Relaxed surfaces of TiCuSn (P63mc)

Miller indices refer to the conventional cell with roughly a = 4.4 Å, c = 6.0 Å. A slab's termination, or an adsorbate's site, needn't be the most stable one. Unless it was free, the lattice is the bulk crystal's, which may come from another functional.

A (11-20) slab with Cl added as an adsorbate (1 Cl, 8 Cu, 8 Sn and 8 Ti atoms), relaxed in RPBE with the first 12 atoms held:
25
Lattice="6.1315 0 0 0 7.7233 0 0 0 21.388" pbc="T T F"
Sn 1.505 2.443 5.847
Sn 4.571 5.28 5.847
Cu 4.505 2.505 6.045
Cu 1.439 5.218 6.045
Ti 3.053 0.023 6.327
Ti 6.118 7.7 6.327
Ti 3.064 3.838 8.107
Ti 6.13 3.885 8.107
Cu 1.311 1.33 8.268
Cu 4.377 6.393 8.268
Sn 4.636 1.277 8.422
Sn 1.57 6.447 8.422
Sn 1.568 2.569 10.496
Sn 4.632 5.11 10.471
Cu 4.402 2.529 10.634
Cu 1.349 5.136 10.589
Ti 0.005 0.011 10.697
Ti 3.082 7.686 10.706
Ti 3.063 3.915 12.662
Ti 6.126 3.866 12.677
Cu 4.813 6.506 12.734
Cu 1.546 1.45 12.869
Sn 1.545 6.4 12.904
Sn 4.583 1.399 13.012
Cl 4.585 4.742 14.463

A (11-20) slab with OH added as an adsorbate (8 Cu, 1 H, 1 O, 8 Sn and 8 Ti atoms), relaxed in RPBE with the first 12 atoms held:
26
Lattice="6.1315 0 0 0 7.7233 0 0 0 21.388" pbc="T T F"
Sn 1.505 2.443 5.847
Sn 4.571 5.28 5.847
Cu 4.505 2.505 6.045
Cu 1.439 5.218 6.045
Ti 3.053 0.023 6.327
Ti 6.118 7.7 6.327
Ti 3.064 3.838 8.107
Ti 6.13 3.885 8.107
Cu 1.311 1.33 8.268
Cu 4.377 6.393 8.268
Sn 4.636 1.277 8.422
Sn 1.57 6.447 8.422
Sn 1.561 2.639 10.441
Sn 4.63 5.125 10.501
Cu 4.381 2.556 10.628
Cu 1.3 5.213 10.637
Ti 0.004 0.049 10.705
Ti 3.094 7.691 10.667
Cu 1.821 1.193 12.625
Ti 0.048 3.779 12.691
Ti 2.991 3.836 12.713
Cu 4.633 6.261 12.856
Sn 4.616 1.319 12.974
Sn 1.495 6.351 13.005
O 1.503 3.26 14.043
H 1.501 2.645 14.792

A (11-20) slab (8 Cu, 8 Sn and 8 Ti atoms), relaxed in RPBE with the first 12 atoms held:
24
Lattice="6.1315 0 0 0 7.7233 0 0 0 21.388" pbc="T T F"
Sn 1.505 2.443 5.847
Sn 4.571 5.28 5.847
Cu 4.505 2.505 6.045
Cu 1.439 5.218 6.045
Ti 3.053 0.023 6.327
Ti 6.118 7.7 6.327
Ti 3.064 3.838 8.107
Ti 6.13 3.885 8.107
Cu 1.311 1.33 8.268
Cu 4.377 6.393 8.268
Sn 4.636 1.277 8.422
Sn 1.57 6.447 8.422
Sn 1.572 2.583 10.466
Sn 4.639 5.139 10.465
Cu 4.384 2.528 10.625
Cu 1.322 5.194 10.624
Ti 6.131 0.032 10.788
Ti 3.066 7.691 10.787
Ti 6.124 3.837 12.562
Ti 3.055 3.888 12.56
Cu 4.542 6.366 12.841
Cu 1.465 1.366 12.852
Sn 1.511 6.306 13.05
Sn 4.575 1.42 13.051
